Relaxed surfaces of Cu2Ti3O7 (P21/c)

Miller indices refer to the conventional cell with roughly a = 3.7 Å, b = 9.2 Å, c = 17.4 Å, beta = 90.2°. A slab's termination, or an adsorbate's site, needn't be the most stable one. Unless it was free, the lattice is the bulk crystal's, which may come from another functional.

A (001) slab (16 Cu, 56 O and 24 Ti atoms), relaxed in r2SCAN with the first 62 atoms held:
96
Lattice="7.4683 0 0 0 9.3195 0 0 0 31.3476" pbc="T T F"
Ti 0.859 2.04 9.425
Ti 4.593 2.04 9.425
O 2.728 5.197 9.806
O 6.462 5.197 9.806
O 0.84 0.551 10.319
O 4.574 0.551 10.319
Ti 0.859 5.097 10.327
Ti 4.593 5.097 10.327
O 2.714 7.955 10.69
O 6.448 7.955 10.69
O 0.9 3.302 10.921
O 4.634 3.302 10.921
Ti 0.86 8.171 11.158
Ti 4.594 8.171 11.158
O 0.817 6.193 11.796
O 4.551 6.193 11.796
Cu 1.728 3.478 12.545
Cu 5.462 3.478 12.545
O 0.896 8.733 12.877
O 4.63 8.733 12.877
Cu 3.576 5.267 13.035
Cu 7.311 5.267 13.035
Cu 3.671 0.608 13.877
Cu 7.405 0.608 13.877
O 2.618 4.074 14.035
O 6.352 4.074 14.035
Cu 1.785 8.138 14.367
Cu 5.519 8.138 14.367
O 2.697 1.533 15.116
O 6.431 1.533 15.116
Ti 2.653 3.511 15.754
Ti 6.387 3.511 15.754
O 2.613 7.962 15.992
O 6.347 7.962 15.992
O 0.799 3.296 16.223
O 4.533 3.296 16.223
Ti 2.654 0.437 16.586
Ti 6.388 0.437 16.586
O 2.673 5.211 16.593
O 6.407 5.211 16.593
O 0.785 0.537 17.107
O 4.519 0.537 17.107
Ti 2.654 6.7 17.488
Ti 6.388 6.7 17.488
O 2.657 2.304 17.643
O 6.392 2.304 17.643
O 0.782 7.015 17.968
O 4.516 7.015 17.968
Ti 0.786 2.619 18.123
Ti 4.52 2.619 18.123
O 2.655 8.782 18.504
O 6.389 8.782 18.504
O 0.767 4.109 19.018
O 4.501 4.109 19.018
Ti 0.786 8.882 19.025
Ti 4.52 8.882 19.025
O 2.641 6.024 19.388
O 6.375 6.024 19.388
O 0.826 1.358 19.619
O 4.561 1.358 19.619
Ti 0.787 5.808 19.857
Ti 4.521 5.808 19.857
O 2.727 2.99 6.479
O 6.461 2.99 6.48
Ti 2.727 1.346 7.282
Ti 6.461 1.346 7.282
O 2.723 5.98 7.293
O 6.457 5.979 7.293
O 0.862 1.311 7.572
O 4.596 1.31 7.572
O 2.726 8.752 7.684
O 6.461 8.751 7.677
Ti 2.723 4.305 7.819
Ti 6.457 4.306 7.82
O 0.856 4.069 8.41
O 4.591 4.069 8.41
Ti 2.726 7.296 8.674
Ti 6.46 7.297 8.671
O 2.728 2.249 8.963
O 6.462 2.246 8.964
O 0.856 6.991 9.234
O 4.592 6.992 9.233
O 0.745 7.745 20.508
O 4.479 7.745 20.508
Cu 2.051 1.509 21.056
Cu 5.784 1.51 21.058
O 0.53 4.936 21.572
O 4.263 4.938 21.573
Cu 0.17 9.126 21.623
Cu 3.904 9.125 21.623
Cu 2.369 4.772 21.818
Cu 6.103 4.768 21.817
Cu 0.274 3.048 21.969
Cu 4.006 3.049 21.97
O 3.336 1.394 22.367
O 7.069 1.394 22.368

A (001) slab (16 Cu, 56 O and 24 Ti atoms), relaxed in r2SCAN with the first 34 atoms held:
96
Lattice="7.4683 0 0 0 9.3195 0 0 0 31.3476" pbc="T T F"
O 2.727 2.99 6.479
O 6.461 2.99 6.48
Ti 2.727 1.346 7.282
Ti 6.461 1.346 7.282
O 2.723 5.98 7.293
O 6.457 5.979 7.293
O 0.862 1.311 7.572
O 4.596 1.31 7.573
O 2.726 8.752 7.684
O 6.461 8.751 7.677
Ti 2.723 4.305 7.82
Ti 6.457 4.306 7.82
O 0.856 4.069 8.41
O 4.591 4.069 8.41
Ti 2.726 7.296 8.674
Ti 6.46 7.297 8.672
O 2.728 2.249 8.963
O 6.462 2.246 8.964
O 0.856 6.991 9.234
O 4.592 6.992 9.234
Ti 0.859 2.04 9.425
Ti 4.593 2.04 9.425
O 2.728 5.197 9.806
O 6.462 5.197 9.806
O 0.84 0.551 10.32
O 4.574 0.551 10.32
Ti 0.859 5.097 10.327
Ti 4.593 5.097 10.327
O 2.714 7.955 10.69
O 6.448 7.955 10.69
O 0.9 3.302 10.921
O 4.634 3.302 10.921
Ti 0.86 8.171 11.158
Ti 4.594 8.171 11.158
O 0.819 6.189 11.793
O 4.553 6.189 11.793
Cu 1.712 3.478 12.554
Cu 5.446 3.478 12.554
O 0.889 8.735 12.882
O 4.623 8.735 12.882
Cu 3.567 5.272 13.028
Cu 7.301 5.272 13.028
Cu 3.654 0.593 13.89
Cu 7.388 0.593 13.89
O 2.613 4.079 14.033
O 6.347 4.079 14.033
Cu 1.764 8.135 14.379
Cu 5.498 8.135 14.379
O 2.678 1.521 15.127
O 6.412 1.521 15.127
Ti 2.646 3.51 15.75
Ti 6.381 3.51 15.75
O 2.562 7.949 16.02
O 6.296 7.949 16.02
O 0.788 3.297 16.199
O 4.522 3.297 16.199
Ti 2.634 0.438 16.61
Ti 6.368 0.438 16.61
O 2.642 5.208 16.614
O 6.376 5.208 16.614
O 0.761 0.52 17.118
O 4.495 0.52 17.118
Ti 2.591 6.7 17.501
Ti 6.325 6.7 17.501
O 2.65 2.319 17.629
O 6.384 2.319 17.629
O 0.718 6.994 18.024
O 4.452 6.994 18.024
Ti 0.777 2.641 18.111
Ti 4.511 2.641 18.111
O 2.63 8.775 18.536
O 6.364 8.775 18.536
O 0.734 4.155 18.99
O 4.468 4.155 18.99
Ti 0.758 8.879 19.082
Ti 4.492 8.879 19.082
O 2.551 6.028 19.43
O 6.285 6.028 19.43
O 0.905 1.39 19.567
O 4.64 1.39 19.567
Ti 0.641 5.824 19.895
Ti 4.375 5.824 19.895
O 0.7 7.755 20.562
O 4.434 7.755 20.562
Cu 2.039 1.529 21.061
Cu 5.773 1.53 21.061
O 0.434 4.929 21.602
O 4.168 4.929 21.602
Cu 0.144 9.148 21.653
Cu 3.878 9.148 21.653
Cu 2.275 4.737 21.831
Cu 6.009 4.736 21.83
Cu 0.222 3.051 21.998
Cu 3.956 3.051 21.998
O 3.297 1.396 22.398
O 7.031 1.397 22.398

A (001) slab with CO added as an adsorbate (1 C, 16 Cu, 57 O and 24 Ti atoms), relaxed in r2SCAN with the first 34 atoms held:
98
Lattice="7.4683 0 0 0 9.3195 0 0 0 31.3476" pbc="T T F"
O 2.727 2.99 6.479
O 6.461 2.99 6.48
Ti 2.727 1.346 7.282
Ti 6.461 1.346 7.282
O 2.723 5.98 7.293
O 6.457 5.979 7.293
O 0.862 1.311 7.572
O 4.596 1.31 7.573
O 2.726 8.752 7.684
O 6.461 8.751 7.677
Ti 2.723 4.305 7.82
Ti 6.457 4.306 7.82
O 0.856 4.069 8.41
O 4.591 4.069 8.41
Ti 2.726 7.296 8.674
Ti 6.46 7.297 8.672
O 2.728 2.249 8.963
O 6.462 2.246 8.964
O 0.856 6.991 9.234
O 4.592 6.992 9.234
Ti 0.859 2.04 9.425
Ti 4.593 2.04 9.425
O 2.728 5.197 9.806
O 6.462 5.197 9.806
O 0.84 0.551 10.32
O 4.574 0.551 10.32
Ti 0.859 5.097 10.327
Ti 4.593 5.097 10.327
O 2.714 7.955 10.69
O 6.448 7.955 10.69
O 0.9 3.302 10.921
O 4.634 3.302 10.921
Ti 0.86 8.171 11.158
Ti 4.594 8.171 11.158
O 0.817 6.187 11.795
O 4.55 6.187 11.794
Cu 1.709 3.481 12.555
Cu 5.438 3.483 12.558
O 0.879 8.736 12.882
O 4.628 8.727 12.884
Cu 3.558 5.276 13.03
Cu 7.294 5.275 13.031
Cu 3.654 0.587 13.884
Cu 7.375 0.592 13.894
O 2.6 4.087 14.037
O 6.33 4.091 14.039
Cu 1.758 8.127 14.374
Cu 5.501 8.122 14.382
O 2.672 1.518 15.112
O 6.39 1.522 15.125
Ti 6.366 3.505 15.749
Ti 2.629 3.511 15.754
O 2.562 7.94 16.011
O 6.302 7.938 16.022
O 0.768 3.279 16.19
O 4.509 3.298 16.214
Ti 2.615 0.426 16.584
Ti 6.358 0.426 16.6
O 2.625 5.197 16.621
O 6.379 5.197 16.623
O 0.751 0.527 17.105
O 4.481 0.517 17.112
Ti 2.591 6.692 17.515
Ti 6.34 6.685 17.511
O 2.634 2.309 17.612
O 6.361 2.298 17.652
O 0.719 7.013 18.011
O 4.469 6.992 17.997
Ti 0.764 2.615 18.103
Ti 4.486 2.629 18.11
O 2.614 8.752 18.518
O 6.354 8.791 18.528
O 0.742 4.146 18.938
O 4.448 4.117 19.016
Ti 4.472 8.864 19.032
Ti 0.745 8.848 19.072
O 2.563 6.044 19.431
O 6.315 5.985 19.46
O 0.909 1.375 19.578
O 4.5 1.353 19.601
Ti 0.676 5.753 19.941
Ti 4.435 5.81 19.909
O 4.481 7.773 20.509
O 0.649 7.788 20.572
Cu 5.578 1.491 21.088
Cu 1.887 1.359 21.175
O 0.684 4.806 21.541
O 4.301 5.152 21.609
Cu 2.511 4.717 21.729
Cu 3.61 8.812 21.724
Cu 7.424 9.155 21.659
Cu 0.059 3.107 21.933
Cu 5.15 3.661 22.316
O 6.838 1.462 22.394
O 2.627 0.653 22.718
Cu 3.873 1.849 23.15
C 4.96 2.907 24.14
O 5.487 3.277 25.094

A (001) slab with CO added as an adsorbate (1 C, 16 Cu, 57 O and 24 Ti atoms), relaxed in r2SCAN with the first 28 atoms held:
98
Lattice="7.4683 0 0 0 9.3195 0 0 0 31.3476" pbc="T T F"
O 3.336 1.394 6.48
O 7.069 1.394 6.479
Cu 0.274 3.048 6.878
Cu 4.006 3.049 6.878
Cu 2.369 4.772 7.03
Cu 6.103 4.768 7.031
Cu 0.17 9.126 7.224
Cu 3.904 9.125 7.225
O 0.53 4.936 7.276
O 4.263 4.938 7.275
Cu 2.051 1.509 7.791
Cu 5.784 1.51 7.79
O 0.745 7.745 8.339
O 4.479 7.745 8.339
Ti 0.787 5.808 8.991
Ti 4.521 5.808 8.991
O 0.826 1.358 9.228
O 4.561 1.358 9.228
O 2.641 6.024 9.459
O 6.375 6.024 9.459
O 0.767 4.109 9.83
O 4.501 4.109 9.83
Ti 0.786 8.882 9.822
Ti 4.52 8.882 9.822
O 2.655 8.782 10.343
O 6.389 8.782 10.343
Ti 0.786 2.619 10.724
Ti 4.52 2.619 10.724
O 0.779 6.982 10.867
O 4.514 6.982 10.867
O 2.658 2.293 11.209
O 6.392 2.294 11.209
Ti 2.649 6.694 11.369
Ti 6.384 6.693 11.369
O 4.519 0.514 11.75
O 0.785 0.515 11.751
O 2.674 5.186 12.225
O 6.409 5.186 12.227
Ti 2.656 0.43 12.267
Ti 6.39 0.427 12.266
O 0.801 3.28 12.638
O 4.534 3.281 12.636
O 2.606 7.943 12.863
O 6.34 7.942 12.863
Ti 2.653 3.502 13.096
Ti 6.386 3.499 13.093
O 2.705 1.522 13.744
O 6.434 1.522 13.741
Cu 1.781 8.074 14.497
Cu 5.52 8.068 14.501
O 6.345 4.142 14.783
O 2.62 4.156 14.783
Cu 3.665 0.556 14.969
Cu 7.392 0.557 14.967
Cu 3.462 5.436 15.789
Cu 7.166 5.434 15.79
O 0.864 8.666 15.971
O 4.612 8.669 15.977
Cu 1.614 3.685 16.23
Cu 5.345 3.662 16.232
O 0.551 6.323 17.144
O 4.334 6.319 17.141
Ti 0.739 8.253 17.738
Ti 4.472 8.254 17.743
O 0.705 3.555 17.816
O 4.437 3.551 17.819
O 0.656 0.768 18.231
O 4.322 0.766 18.23
O 2.534 8.086 18.309
O 6.269 8.135 18.354
Ti 0.655 5.286 18.645
Ti 4.397 5.284 18.646
O 2.526 5.323 19.116
O 6.259 5.309 19.134
Ti 0.678 2.217 19.156
Ti 4.367 2.214 19.157
O 2.527 2.424 19.716
O 6.26 2.377 19.675
O 0.663 7.09 19.708
O 4.412 7.092 19.707
Ti 2.537 7.351 20.267
Ti 6.273 7.379 20.297
O 0.647 4.174 20.423
O 4.394 4.174 20.427
O 0.677 1.378 20.999
O 4.382 1.376 20.999
Ti 2.522 4.367 21.02
Ti 6.256 4.365 21.025
O 2.523 8.811 21.223
Ti 6.267 1.412 21.325
O 6.267 8.811 21.32
Ti 2.531 1.408 21.421
O 2.529 6.03 21.627
O 6.263 6.02 21.636
O 2.516 3.041 22.289
O 6.261 2.961 22.273
C 2.686 0.648 23.708
O 2.778 0.299 24.77

A (001) slab with CO added as an adsorbate (1 C, 16 Cu, 57 O and 24 Ti atoms), relaxed in r2SCAN with the first 34 atoms held:
98
Lattice="7.4683 0 0 0 9.3195 0 0 0 31.3476" pbc="T T F"
O 2.727 2.99 6.479
O 6.461 2.99 6.48
Ti 2.727 1.346 7.282
Ti 6.461 1.346 7.282
O 2.723 5.98 7.293
O 6.457 5.979 7.293
O 0.862 1.311 7.572
O 4.596 1.31 7.573
O 2.726 8.752 7.684
O 6.461 8.751 7.677
Ti 2.723 4.305 7.82
Ti 6.457 4.306 7.82
O 0.856 4.069 8.41
O 4.591 4.069 8.41
Ti 2.726 7.296 8.674
Ti 6.46 7.297 8.672
O 2.728 2.249 8.963
O 6.462 2.246 8.964
O 0.856 6.991 9.234
O 4.592 6.992 9.234
Ti 0.859 2.04 9.425
Ti 4.593 2.04 9.425
O 2.728 5.197 9.806
O 6.462 5.197 9.806
O 0.84 0.551 10.32
O 4.574 0.551 10.32
Ti 0.859 5.097 10.327
Ti 4.593 5.097 10.327
O 2.714 7.955 10.69
O 6.448 7.955 10.69
O 0.9 3.302 10.921
O 4.634 3.302 10.921
Ti 0.86 8.171 11.158
Ti 4.594 8.171 11.158
O 0.819 6.19 11.792
O 4.552 6.189 11.792
Cu 1.711 3.483 12.554
Cu 5.447 3.482 12.552
O 0.892 8.734 12.882
O 4.629 8.728 12.885
Cu 3.564 5.276 13.029
Cu 7.299 5.278 13.029
Cu 3.652 0.583 13.892
Cu 7.387 0.591 13.887
O 2.608 4.086 14.034
O 6.344 4.085 14.032
Cu 1.762 8.123 14.379
Cu 5.508 8.123 14.379
O 2.67 1.516 15.119
O 6.405 1.518 15.119
Ti 2.639 3.504 15.746
Ti 6.372 3.505 15.745
O 2.552 7.931 16.022
O 6.309 7.935 16.02
O 0.781 3.291 16.194
O 4.514 3.294 16.189
Ti 2.627 0.428 16.6
Ti 6.361 0.427 16.599
O 2.639 5.197 16.628
O 6.371 5.198 16.621
O 0.756 0.519 17.106
O 4.49 0.507 17.099
Ti 2.603 6.694 17.507
Ti 6.322 6.689 17.512
O 2.641 2.311 17.621
O 6.375 2.311 17.62
O 0.728 6.973 18.041
O 4.454 7.002 18.015
Ti 0.767 2.624 18.096
Ti 4.503 2.65 18.103
O 2.62 8.768 18.528
O 6.362 8.768 18.529
O 0.72 4.142 18.984
O 4.466 4.16 18.975
Ti 0.751 8.856 19.082
Ti 4.486 8.874 19.067
O 6.303 6.031 19.439
O 2.557 6.007 19.471
O 0.877 1.375 19.555
O 4.612 1.389 19.55
Ti 0.682 5.796 19.88
Ti 4.389 5.817 19.934
O 0.697 7.754 20.57
O 4.413 7.792 20.562
Cu 2.014 1.543 21.023
Cu 5.707 1.524 21.064
O 0.551 4.876 21.601
O 4.318 4.977 21.587
Cu 0.103 9.14 21.646
Cu 3.834 9.207 21.642
Cu 6.138 4.854 21.791
Cu 3.866 3.189 21.941
Cu 0.169 2.984 21.957
O 6.946 1.363 22.412
O 3.271 1.505 22.352
Cu 1.897 4.56 22.844
C 2.854 4.501 24.335
O 3.499 4.403 25.263

A (001) slab with CO added as an adsorbate (1 C, 16 Cu, 57 O and 24 Ti atoms), relaxed in r2SCAN with the first 34 atoms held:
98
Lattice="7.4683 0 0 0 9.3195 0 0 0 31.3476" pbc="T T F"
O 2.727 2.99 6.479
O 6.461 2.99 6.48
Ti 2.727 1.346 7.282
Ti 6.461 1.346 7.282
O 2.723 5.98 7.293
O 6.457 5.979 7.293
O 0.862 1.311 7.572
O 4.596 1.31 7.573
O 2.726 8.752 7.684
O 6.461 8.751 7.677
Ti 2.723 4.305 7.82
Ti 6.457 4.306 7.82
O 0.856 4.069 8.41
O 4.591 4.069 8.41
Ti 2.726 7.296 8.674
Ti 6.46 7.297 8.672
O 2.728 2.249 8.963
O 6.462 2.246 8.964
O 0.856 6.991 9.234
O 4.592 6.992 9.234
Ti 0.859 2.04 9.425
Ti 4.593 2.04 9.425
O 2.728 5.197 9.806
O 6.462 5.197 9.806
O 0.84 0.551 10.32
O 4.574 0.551 10.32
Ti 0.859 5.097 10.327
Ti 4.593 5.097 10.327
O 2.714 7.955 10.69
O 6.448 7.955 10.69
O 0.9 3.302 10.921
O 4.634 3.302 10.921
Ti 0.86 8.171 11.158
Ti 4.594 8.171 11.158
O 0.818 6.189 11.792
O 4.552 6.19 11.793
Cu 1.707 3.482 12.556
Cu 5.446 3.481 12.554
O 0.9 8.729 12.883
O 4.619 8.739 12.881
Cu 3.563 5.277 13.028
Cu 7.297 5.277 13.028
Cu 3.648 0.598 13.889
Cu 7.399 0.594 13.881
O 2.603 4.09 14.036
O 6.343 4.086 14.033
Cu 1.776 8.127 14.381
Cu 5.502 8.135 14.372
O 2.668 1.529 15.122
O 6.421 1.527 15.111
Ti 2.642 3.508 15.747
Ti 6.372 3.514 15.751
O 2.582 7.944 16.018
O 6.311 7.948 16.006
O 0.787 3.306 16.214
O 4.515 3.283 16.188
Ti 2.637 0.431 16.597
Ti 6.364 0.432 16.582
O 2.661 5.202 16.618
O 6.371 5.204 16.614
O 0.762 0.523 17.107
O 4.499 0.536 17.101
Ti 2.622 6.691 17.507
Ti 6.339 6.697 17.509
O 2.64 2.306 17.648
O 6.382 2.316 17.613
O 0.75 6.999 17.993
O 4.468 7.024 18.003
Ti 0.765 2.642 18.109
Ti 4.511 2.621 18.099
O 2.634 8.8 18.526
O 6.363 8.764 18.512
O 4.488 4.153 18.935
O 0.73 4.128 19.018
Ti 0.752 8.875 19.026
Ti 4.494 8.855 19.069
O 6.311 6.054 19.422
O 2.597 5.998 19.456
O 0.789 1.364 19.596
O 4.654 1.382 19.576
Ti 0.721 5.829 19.903
Ti 4.431 5.759 19.937
O 0.757 7.786 20.506
O 4.404 7.791 20.567
Cu 1.879 1.497 21.077
Cu 5.645 1.375 21.166
O 4.435 4.817 21.539
O 0.579 5.179 21.608
Cu 6.261 4.741 21.738
Cu 7.374 8.844 21.719
Cu 3.721 9.157 21.655
Cu 3.819 3.111 21.924
Cu 1.441 3.666 22.24
O 3.136 1.461 22.388
O 6.413 0.707 22.71
Cu 0.197 1.89 23.164
C 1.316 2.96 24.104
O 1.888 3.378 25.009

A (001) slab (16 Cu, 56 O and 24 Ti atoms), relaxed in r2SCAN with the first 34 atoms held:
96
Lattice="7.4683 0 0 0 9.3195 0 0 0 31.3476" pbc="T T F"
O 2.727 2.99 6.479
O 6.461 2.99 6.48
Ti 2.727 1.346 7.282
Ti 6.461 1.346 7.282
O 2.723 5.98 7.293
O 6.457 5.979 7.293
O 0.862 1.311 7.572
O 4.596 1.31 7.573
O 2.726 8.752 7.684
O 6.461 8.751 7.677
Ti 2.723 4.305 7.82
Ti 6.457 4.306 7.82
O 0.856 4.069 8.41
O 4.591 4.069 8.41
Ti 2.726 7.296 8.674
Ti 6.46 7.297 8.672
O 2.728 2.249 8.963
O 6.462 2.246 8.964
O 0.856 6.991 9.234
O 4.592 6.992 9.234
Ti 0.859 2.04 9.425
Ti 4.593 2.04 9.425
O 2.728 5.197 9.806
O 6.462 5.197 9.806
O 0.84 0.551 10.32
O 4.574 0.551 10.32
Ti 0.859 5.097 10.327
Ti 4.593 5.097 10.327
O 2.714 7.955 10.69
O 6.448 7.955 10.69
O 0.9 3.302 10.921
O 4.634 3.302 10.921
Ti 0.86 8.171 11.158
Ti 4.594 8.171 11.158
O 0.82 6.19 11.792
O 4.551 6.189 11.793
Cu 1.707 3.482 12.556
Cu 5.445 3.484 12.554
O 0.9 8.726 12.885
O 4.62 8.737 12.881
Cu 3.56 5.278 13.029
Cu 7.298 5.28 13.028
Cu 3.639 0.591 13.885
Cu 7.401 0.592 13.884
O 2.6 4.092 14.037
O 6.343 4.09 14.033
Cu 1.769 8.114 14.384
Cu 5.501 8.134 14.373
O 2.655 1.523 15.114
O 6.422 1.528 15.112
Ti 2.639 3.507 15.748
Ti 6.37 3.51 15.745
O 2.568 7.931 16.024
O 6.308 7.944 16.008
O 0.781 3.309 16.214
O 4.515 3.277 16.177
Ti 2.631 0.421 16.586
Ti 6.358 0.429 16.583
O 2.656 5.194 16.63
O 6.361 5.2 16.618
O 0.756 0.517 17.103
O 4.492 0.532 17.09
Ti 2.614 6.68 17.527
Ti 6.323 6.692 17.508
O 2.636 2.306 17.628
O 6.381 2.31 17.624
O 0.733 6.995 18.003
O 4.46 7.027 17.996
Ti 0.767 2.649 18.106
Ti 4.503 2.616 18.088
O 2.628 8.782 18.52
O 6.356 8.774 18.513
O 4.467 4.147 18.918
O 0.741 4.128 19.023
Ti 0.747 8.877 19.016
Ti 4.484 8.843 19.063
O 6.286 6.043 19.429
O 2.589 6.003 19.483
O 0.872 1.357 19.587
O 4.613 1.375 19.568
Ti 0.671 5.867 19.905
Ti 4.425 5.734 19.958
O 0.731 7.81 20.515
O 4.408 7.801 20.568
Cu 1.978 1.502 21.07
Cu 5.628 1.466 21.154
O 4.52 4.778 21.51
O 0.403 5.182 21.569
Cu 1.589 3.796 21.684
Cu 6.324 4.02 21.707
Cu 7.334 8.89 21.71
Cu 3.766 9.154 21.69
Cu 3.858 3.105 21.968
O 3.172 1.451 22.419
Cu 0.149 2.138 22.54
O 6.414 0.788 22.692

A (001) slab with H2O added as an adsorbate (16 Cu, 2 H, 57 O and 24 Ti atoms), relaxed in r2SCAN with the first 28 atoms held:
99
Lattice="7.4683 0 0 0 9.3195 0 0 0 31.3476" pbc="T T F"
O 3.336 1.394 6.48
O 7.069 1.394 6.479
Cu 0.274 3.048 6.878
Cu 4.006 3.049 6.878
Cu 2.369 4.772 7.03
Cu 6.103 4.768 7.031
Cu 0.17 9.126 7.224
Cu 3.904 9.125 7.225
O 0.53 4.936 7.276
O 4.263 4.938 7.275
Cu 2.051 1.509 7.791
Cu 5.784 1.51 7.79
O 0.745 7.745 8.339
O 4.479 7.745 8.339
Ti 0.787 5.808 8.991
Ti 4.521 5.808 8.991
O 0.826 1.358 9.228
O 4.561 1.358 9.228
O 2.641 6.024 9.459
O 6.375 6.024 9.459
O 0.767 4.109 9.83
O 4.501 4.109 9.83
Ti 0.786 8.882 9.822
Ti 4.52 8.882 9.822
O 2.655 8.782 10.343
O 6.389 8.782 10.343
Ti 0.786 2.619 10.724
Ti 4.52 2.619 10.724
O 0.779 6.981 10.867
O 4.514 6.981 10.867
O 2.657 2.293 11.209
O 6.392 2.294 11.209
Ti 2.65 6.693 11.369
Ti 6.384 6.692 11.369
O 4.519 0.515 11.75
O 0.785 0.515 11.751
O 2.673 5.186 12.226
O 6.409 5.186 12.228
Ti 2.656 0.431 12.267
Ti 6.39 0.428 12.265
O 0.8 3.28 12.638
O 4.533 3.281 12.636
O 2.61 7.944 12.861
O 6.341 7.942 12.861
Ti 2.652 3.502 13.098
Ti 6.386 3.499 13.095
O 2.702 1.524 13.744
O 6.431 1.523 13.74
Cu 1.786 8.07 14.497
Cu 5.521 8.066 14.499
O 6.342 4.138 14.786
O 2.617 4.156 14.785
Cu 3.666 0.561 14.968
Cu 7.391 0.559 14.964
Cu 3.451 5.442 15.793
Cu 7.151 5.438 15.792
O 0.867 8.672 15.965
O 4.621 8.683 15.974
Cu 1.604 3.696 16.231
Cu 5.331 3.671 16.233
O 0.526 6.34 17.143
O 4.32 6.337 17.137
Ti 0.723 8.269 17.734
Ti 4.46 8.271 17.741
O 0.688 3.573 17.814
O 4.415 3.565 17.816
O 0.649 0.783 18.229
O 4.291 0.777 18.236
O 2.514 8.092 18.301
O 6.251 8.157 18.356
Ti 0.633 5.302 18.643
Ti 4.376 5.298 18.638
O 2.507 5.341 19.11
O 6.238 5.325 19.134
Ti 0.664 2.233 19.156
Ti 4.338 2.229 19.16
O 6.24 2.392 19.669
O 2.505 2.454 19.727
O 0.641 7.108 19.705
O 4.396 7.109 19.699
Ti 2.518 7.367 20.25
Ti 6.251 7.4 20.296
O 0.625 4.196 20.426
O 4.376 4.193 20.425
O 0.657 1.401 20.995
O 4.36 1.402 20.999
Ti 2.503 4.379 21.015
Ti 6.235 4.386 21.022
O 2.515 8.824 21.207
Ti 6.241 1.432 21.315
O 6.242 8.832 21.323
Ti 2.503 1.419 21.45
O 2.514 6.048 21.621
O 6.239 6.04 21.64
O 6.238 2.981 22.272
O 2.511 3.074 22.3
O 2.516 0.744 23.485
H 2.777 9.151 23.646
H 2.845 1.331 24.172

A (001) slab with H2O added as an adsorbate (16 Cu, 2 H, 57 O and 24 Ti atoms), relaxed in r2SCAN with the first 28 atoms held:
99
Lattice="7.4683 0 0 0 9.3195 0 0 0 31.3476" pbc="T T F"
O 3.336 1.394 6.48
O 7.069 1.394 6.479
Cu 0.274 3.048 6.878
Cu 4.006 3.049 6.878
Cu 2.369 4.772 7.03
Cu 6.103 4.768 7.031
Cu 0.17 9.126 7.224
Cu 3.904 9.125 7.225
O 0.53 4.936 7.276
O 4.263 4.938 7.275
Cu 2.051 1.509 7.791
Cu 5.784 1.51 7.79
O 0.745 7.745 8.339
O 4.479 7.745 8.339
Ti 0.787 5.808 8.991
Ti 4.521 5.808 8.991
O 0.826 1.358 9.228
O 4.561 1.358 9.228
O 2.641 6.024 9.459
O 6.375 6.024 9.459
O 0.767 4.109 9.83
O 4.501 4.109 9.83
Ti 0.786 8.882 9.822
Ti 4.52 8.882 9.822
O 2.655 8.782 10.343
O 6.389 8.782 10.343
Ti 0.786 2.619 10.724
Ti 4.52 2.619 10.724
O 0.779 6.981 10.868
O 4.513 6.981 10.869
O 2.658 2.295 11.21
O 6.392 2.297 11.209
Ti 2.648 6.694 11.373
Ti 6.383 6.693 11.372
O 0.785 0.517 11.748
O 4.519 0.516 11.747
O 2.673 5.194 12.242
O 6.408 5.193 12.242
Ti 2.654 0.429 12.264
Ti 6.388 0.427 12.262
O 0.801 3.283 12.635
O 4.534 3.284 12.633
O 2.602 7.948 12.864
O 6.339 7.946 12.861
Ti 2.656 3.499 13.096
Ti 6.39 3.497 13.092
O 2.704 1.519 13.739
O 6.432 1.521 13.735
Cu 1.77 8.108 14.494
Cu 5.515 8.102 14.494
O 2.633 4.107 14.8
O 6.358 4.096 14.797
Cu 3.666 0.572 14.976
Cu 7.389 0.577 14.975
Cu 3.545 5.331 15.808
Cu 7.255 5.333 15.801
O 0.857 8.687 15.979
O 4.621 8.695 15.983
Cu 5.421 3.54 16.265
Cu 1.685 3.56 16.264
O 0.704 6.24 17.096
O 4.48 6.237 17.094
Ti 0.785 8.186 17.723
Ti 4.555 8.184 17.725
O 0.809 3.394 17.864
O 4.554 3.383 17.868
O 2.642 7.975 18.248
O 6.38 8.05 18.271
O 0.834 0.629 18.415
O 4.416 0.621 18.42
Ti 0.752 5.149 18.569
Ti 4.538 5.142 18.568
O 6.378 5.214 19.072
O 2.644 5.28 19.061
Ti 0.844 2.109 19.307
Ti 4.443 2.102 19.311
O 0.767 7.013 19.637
O 4.532 7.013 19.634
O 6.382 2.277 19.782
O 2.648 2.431 19.804
Ti 2.651 7.186 20.087
Ti 6.384 7.324 20.247
O 0.763 4.136 20.417
O 4.519 4.138 20.417
Ti 2.641 4.315 20.989
Ti 6.375 4.319 21.027
O 0.822 1.364 21.178
O 4.477 1.364 21.18
O 6.382 8.777 21.217
O 2.65 8.644 21.281
Ti 6.385 1.384 21.438
O 2.647 6.014 21.542
O 6.379 5.999 21.589
Ti 2.649 1.421 21.82
H 2.657 8.276 22.178
O 6.381 2.996 22.32
O 2.645 3.159 22.376
O 2.65 0.692 23.491
H 2.656 1.252 24.272
